Relaxed structures: Fm-3m NdN(100) on P42/mnm SnO2(100)

6 cells of NdN(100) on 5 of SnO2(100), with [01-3] along [012]; the film is strained by −1.5% and −2.6% in the plane and +1.4% along its normal. The learned potential PET-MAD placed the film on the substrate, for up to three pairs of terminations. DFT then relaxed up to 6 Å on each side of the interface, with the rest of the substrate held and the rest of the film rigid, and the same atoms of each slab alone.

The interface (54 N, 54 Nd, 80 O and 40 Sn atoms), relaxed in r2SCAN+rVV10:
228
Lattice="-6.4097 4.7519 0 -3.2048 -9.5039 0 0 0 56" pbc="T T F"
O -3.206 -7.779 6.74
O -6.411 -3.027 6.74
O -3.206 -3.027 6.74
O -6.41 1.725 6.74
O -3.206 1.725 6.74
Sn -4.808 -7.183 7.775
Sn -8.013 -2.431 7.775
Sn -4.808 -2.431 7.775
Sn -1.603 -2.431 7.775
Sn -4.808 2.321 7.775
O -6.41 -6.079 8.634
O -3.205 -6.079 8.634
O -6.41 -1.327 8.634
O -3.205 -1.327 8.634
O -6.41 3.425 8.634
O -8.013 -3.779 9.292
O -4.809 -3.779 9.292
O -1.604 -3.779 9.292
O -4.809 0.973 9.292
O -1.604 0.973 9.292
Sn -3.206 -9.499 10.176
Sn -6.411 -4.747 10.176
Sn -3.206 -4.747 10.176
Sn -6.411 0.005 10.176
Sn -3.206 0.005 10.176
O -8.013 -5.681 11.084
O -4.809 -5.681 11.084
O -8.013 -0.93 11.084
O -4.809 -0.93 11.084
O -1.604 -0.93 11.084
O -3.205 -8.053 11.636
O -6.41 -3.301 11.636
O -3.205 -3.301 11.636
O -6.41 1.451 11.636
O -3.205 1.451 11.636
Sn -4.807 -7.128 12.549
Sn -8.012 -2.376 12.549
Sn -4.807 -2.376 12.549
Sn -1.602 -2.376 12.549
Sn -4.807 2.376 12.549
O -6.41 -6.204 13.472
O -3.205 -6.204 13.472
O -6.41 -1.452 13.472
O -3.205 -1.452 13.472
O -6.41 3.3 13.472
O -8.012 -3.828 14.001
O -4.807 -3.828 14.001
O -1.602 -3.828 14.001
O -4.807 0.923 14.001
O -1.602 0.924 14.001
Sn -6.41 -4.752 14.924
Sn -3.205 -4.752 14.924
Sn -6.41 0 14.924
Sn -3.205 0 14.924
Sn 0 0 14.924
O -8.012 -5.676 15.848
O -4.807 -5.676 15.848
O -8.012 -0.924 15.848
O -4.807 -0.923 15.848
O -1.602 -0.923 15.848
O -3.205 -8.052 16.377
O -6.41 -3.299 16.377
O -3.205 -3.3 16.377
O -6.41 1.452 16.377
O -3.205 1.452 16.377
Sn -4.807 -7.128 17.3
Sn -8.012 -2.376 17.3
Sn -4.807 -2.376 17.3
Sn -1.602 -2.376 17.3
Sn -4.807 2.376 17.3
O -6.41 -6.204 18.224
O -3.205 -6.204 18.224
O -6.41 -1.452 18.224
O -3.205 -1.452 18.224
O -6.41 3.3 18.224
O -8.012 -3.828 18.753
O -4.807 -3.828 18.753
O -1.602 -3.828 18.753
O -4.807 0.923 18.753
O -1.602 0.924 18.753
Sn -6.41 -4.752 19.676
Sn -3.205 -4.752 19.676
Sn -6.41 0 19.676
Sn -3.205 0 19.676
Sn 0 0 19.676
O -8.018 -5.68 20.622
O -4.808 -5.682 20.591
O -8.01 -0.913 20.595
O -4.807 -0.915 20.598
O -1.599 -0.913 20.63
O -3.196 -8.064 21.136
O -6.404 -3.307 21.152
O -3.183 -3.306 21.16
O -6.422 1.419 21.195
O -3.229 1.419 21.159
Sn -4.816 -7.156 22.01
Sn -8.012 -2.353 22.021
Sn -4.792 -2.346 22.032
Sn -1.597 -2.37 22.093
Sn -4.821 2.364 22.082
O -6.399 -6.183 22.94
O -3.236 -6.177 22.924
O -6.411 -1.408 22.958
O -3.188 -1.406 22.999
O -6.407 3.337 23.041
O -4.784 -3.722 23.521
O -8.013 -3.678 23.574
O -1.584 1.044 23.595
O -1.635 -3.706 23.713
O -4.818 1.031 23.658
Sn -6.399 -4.731 24.311
Sn -3.245 -4.854 24.422
Sn -9.564 -4.737 24.488
Sn -6.454 -0.099 24.504
Sn -3.188 -0.017 24.465
O -8.113 -0.959 25.425
O -7.898 -5.4 25.501
O -4.789 -0.777 25.486
O -4.901 -5.235 25.584
O -1.527 -0.459 25.676
Nd -6.599 -5.248 27.77
Nd -8.191 -2.025 27.8
Nd -4.974 -0.466 27.915
Nd -1.768 1.105 27.926
Nd -6.626 2.739 27.856
Nd -3.439 -3.639 27.965
N -8.995 -4.365 28.092
N -5.828 -2.878 28.084
N -7.333 0.4 28.079
N -4.165 1.89 28.07
N -4.144 -6.075 28.166
N -2.629 -1.323 28.182
Nd -4.196 -6.017 30.512
N -6.604 -5.223 30.55
Nd -8.981 -4.415 30.482
N -3.404 -3.644 30.457
Nd -5.825 -2.846 30.491
Nd -2.594 -1.252 30.528
Nd -7.387 0.33 30.491
N -1.791 1.107 30.497
Nd -4.197 1.927 30.485
N -6.592 2.72 30.478
N -8.187 -2.027 30.551
N -5.002 -0.463 30.563
N -4.195 -6.003 33.111
Nd -6.599 -5.211 33.111
N -9.002 -4.419 33.111
Nd -3.394 -3.627 33.111
N -5.798 -2.835 33.111
Nd -8.201 -2.043 33.111
N -2.593 -1.251 33.111
Nd -4.996 -0.459 33.111
N -7.4 0.333 33.111
Nd -1.792 1.125 33.111
N -4.195 1.916 33.111
Nd -6.599 2.708 33.111
Nd -4.195 -6.003 35.717
N -6.599 -5.211 35.717
Nd -9.002 -4.419 35.717
N -3.394 -3.627 35.717
Nd -5.798 -2.835 35.717
N -8.201 -2.043 35.717
Nd -2.593 -1.251 35.717
N -4.996 -0.459 35.717
Nd -7.4 0.333 35.717
N -1.792 1.125 35.717
Nd -4.195 1.916 35.717
N -6.599 2.708 35.717
N -4.195 -6.003 38.324
Nd -6.599 -5.211 38.324
N -9.002 -4.419 38.324
Nd -3.394 -3.627 38.324
N -5.798 -2.835 38.324
Nd -8.201 -2.043 38.324
N -2.593 -1.251 38.324
Nd -4.996 -0.459 38.324
N -7.4 0.333 38.324
Nd -1.792 1.125 38.324
N -4.195 1.916 38.324
Nd -6.599 2.708 38.324
Nd -4.195 -6.003 40.931
N -6.599 -5.211 40.931
Nd -9.002 -4.419 40.931
N -3.394 -3.627 40.931
Nd -5.798 -2.835 40.931
N -8.201 -2.043 40.931
Nd -2.593 -1.251 40.931
N -4.996 -0.459 40.931
Nd -7.4 0.333 40.931
N -1.792 1.125 40.931
Nd -4.195 1.916 40.931
N -6.599 2.708 40.931
N -4.195 -6.003 43.538
Nd -6.599 -5.211 43.538
N -9.002 -4.419 43.538
Nd -3.394 -3.627 43.538
N -5.798 -2.835 43.538
Nd -8.201 -2.043 43.538
N -2.593 -1.251 43.538
Nd -4.996 -0.459 43.538
N -7.4 0.333 43.538
Nd -1.792 1.125 43.538
N -4.195 1.916 43.538
Nd -6.599 2.708 43.538
Nd -4.195 -6.007 46.236
Nd -9.002 -4.423 46.236
Nd -5.798 -2.839 46.236
Nd -2.593 -1.255 46.236
Nd -7.4 0.329 46.236
Nd -4.195 1.913 46.236
N -6.595 -5.208 46.354
N -3.39 -3.624 46.354
N -8.198 -2.041 46.354
N -4.993 -0.456 46.354
N -1.788 1.127 46.354
N -6.595 2.711 46.354
N -4.189 -6.006 48.739
N -8.996 -4.422 48.739
N -5.791 -2.838 48.739
N -2.587 -1.254 48.739
N -7.394 0.33 48.739
N -4.189 1.914 48.739
Nd -6.597 -5.213 48.884
Nd -3.392 -3.629 48.884
Nd -8.199 -2.045 48.884
Nd -4.994 -0.461 48.884
Nd -1.79 1.123 48.884
Nd -6.597 2.707 48.884

The strained slab of Fm-3m NdN(100) alone (54 N and 54 Nd atoms), relaxed in r2SCAN+rVV10:
108
Lattice="-6.4097 4.7519 0 -3.2048 -9.5039 0 0 0 34.56" pbc="T T F"
Nd -6.61 -5.109 6.924
Nd -3.405 -3.525 6.924
Nd -8.212 -1.941 6.924
Nd -5.007 -0.357 6.924
Nd -1.802 1.227 6.924
Nd -6.61 2.811 6.924
N -4.205 -5.902 7.034
N -9.012 -4.318 7.034
N -5.808 -2.734 7.034
N -2.603 -1.15 7.034
N -7.41 0.434 7.034
N -4.205 2.018 7.034
N -6.609 -5.109 9.402
N -3.405 -3.525 9.402
N -8.212 -1.941 9.402
N -5.007 -0.357 9.402
N -1.802 1.227 9.402
N -6.609 2.811 9.402
Nd -4.206 -5.901 9.46
Nd -9.013 -4.317 9.46
Nd -5.808 -2.733 9.46
Nd -2.604 -1.149 9.46
Nd -7.411 0.434 9.46
Nd -4.206 2.018 9.46
N -4.206 -5.901 12.066
Nd -6.609 -5.109 12.066
N -9.013 -4.317 12.066
Nd -3.405 -3.525 12.066
N -5.808 -2.733 12.066
Nd -8.212 -1.941 12.066
N -2.603 -1.149 12.066
Nd -5.007 -0.357 12.066
N -7.411 0.435 12.066
Nd -1.802 1.226 12.066
N -4.206 2.018 12.066
Nd -6.609 2.811 12.066
Nd -4.206 -5.901 14.672
N -6.609 -5.109 14.672
Nd -9.013 -4.317 14.672
N -3.405 -3.525 14.672
Nd -5.808 -2.733 14.672
N -8.212 -1.941 14.672
Nd -2.603 -1.149 14.672
N -5.007 -0.357 14.672
Nd -7.411 0.435 14.672
N -1.802 1.226 14.672
Nd -4.206 2.018 14.672
N -6.609 2.811 14.672
N -4.206 -5.901 17.279
Nd -6.609 -5.109 17.279
N -9.013 -4.317 17.279
Nd -3.405 -3.525 17.279
N -5.808 -2.733 17.279
Nd -8.212 -1.941 17.279
N -2.603 -1.149 17.279
Nd -5.007 -0.357 17.279
N -7.411 0.435 17.279
Nd -1.802 1.226 17.279
N -4.206 2.018 17.279
Nd -6.609 2.811 17.279
Nd -4.206 -5.901 19.886
N -6.609 -5.109 19.886
Nd -9.013 -4.317 19.886
N -3.405 -3.525 19.886
Nd -5.808 -2.733 19.886
N -8.212 -1.941 19.886
Nd -2.603 -1.149 19.886
N -5.007 -0.357 19.886
Nd -7.411 0.435 19.886
N -1.802 1.226 19.886
Nd -4.206 2.018 19.886
N -6.609 2.811 19.886
N -4.206 -5.901 22.493
Nd -6.609 -5.109 22.493
N -9.013 -4.317 22.493
Nd -3.405 -3.525 22.493
N -5.808 -2.733 22.493
Nd -8.212 -1.941 22.493
N -2.603 -1.149 22.493
Nd -5.007 -0.357 22.493
N -7.411 0.435 22.493
Nd -1.802 1.226 22.493
N -4.206 2.018 22.493
Nd -6.609 2.811 22.493
Nd -4.206 -5.905 25.191
Nd -9.013 -4.321 25.191
Nd -5.808 -2.737 25.191
Nd -2.603 -1.153 25.191
Nd -7.411 0.431 25.191
Nd -4.206 2.015 25.191
N -6.606 -5.106 25.309
N -3.401 -3.522 25.309
N -8.208 -1.939 25.309
N -5.003 -0.355 25.309
N -1.799 1.229 25.309
N -6.606 2.813 25.309
N -4.2 -5.904 27.693
N -9.007 -4.32 27.693
N -5.802 -2.736 27.693
N -2.597 -1.152 27.693
N -7.405 0.432 27.693
N -4.2 2.016 27.693
Nd -6.608 -5.111 27.839
Nd -3.403 -3.527 27.839
Nd -8.21 -1.943 27.839
Nd -5.005 -0.359 27.839
Nd -1.8 1.225 27.839
Nd -6.608 2.809 27.839
